Relaxed crystal structures

BiPO4 (P21/c), relaxed in r2SCAN:
{"group": "P2_1/c", "cell": {"a": 6.484, "b": 6.964, "c": 8.173, "beta": 126.45}, "sites": [["Bi", "4e", 0.1977, 0.1434, 0.2855], ["P", "4e", 0.315, 0.6622, 0.2017], ["O", "4e", 0.1415, 0.658, 0.6233], ["O", "4e", 0.1818, 0.5066, 0.2395], ["O", "4e", 0.3542, 0.6015, 0.0377], ["O", "4e", 0.4073, 0.2042, 0.1155]]}

PbCrO4 (P21/c), relaxed in r2SCAN:
{"group": "P2_1/c", "cell": {"a": 6.804, "b": 7.436, "c": 8.745, "beta": 127.17}, "sites": [["Pb", "4e", 0.1795, 0.1416, 0.2821], ["Cr", "4e", 0.3207, 0.6648, 0.2012], ["O", "4e", 0.1423, 0.6563, 0.6268], ["O", "4e", 0.1953, 0.5082, 0.2493], ["O", "4e", 0.3466, 0.6001, 0.0328], ["O", "4e", 0.398, 0.212, 0.113]]}

PrVO4 (P21/c), relaxed in r2SCAN:
{"group": "P2_1/c", "cell": {"a": 6.673, "b": 7.233, "c": 8.331, "beta": 125.78}, "sites": [["Pr", "4e", 0.1773, 0.1544, 0.2776], ["V", "4e", 0.3148, 0.6637, 0.1996], ["O", "4e", 0.1137, 0.6545, 0.6128], ["O", "4e", 0.1775, 0.0034, 0.7526], ["O", "4e", 0.3471, 0.6039, 0.0192], ["O", "4e", 0.3876, 0.2187, 0.1151]]}
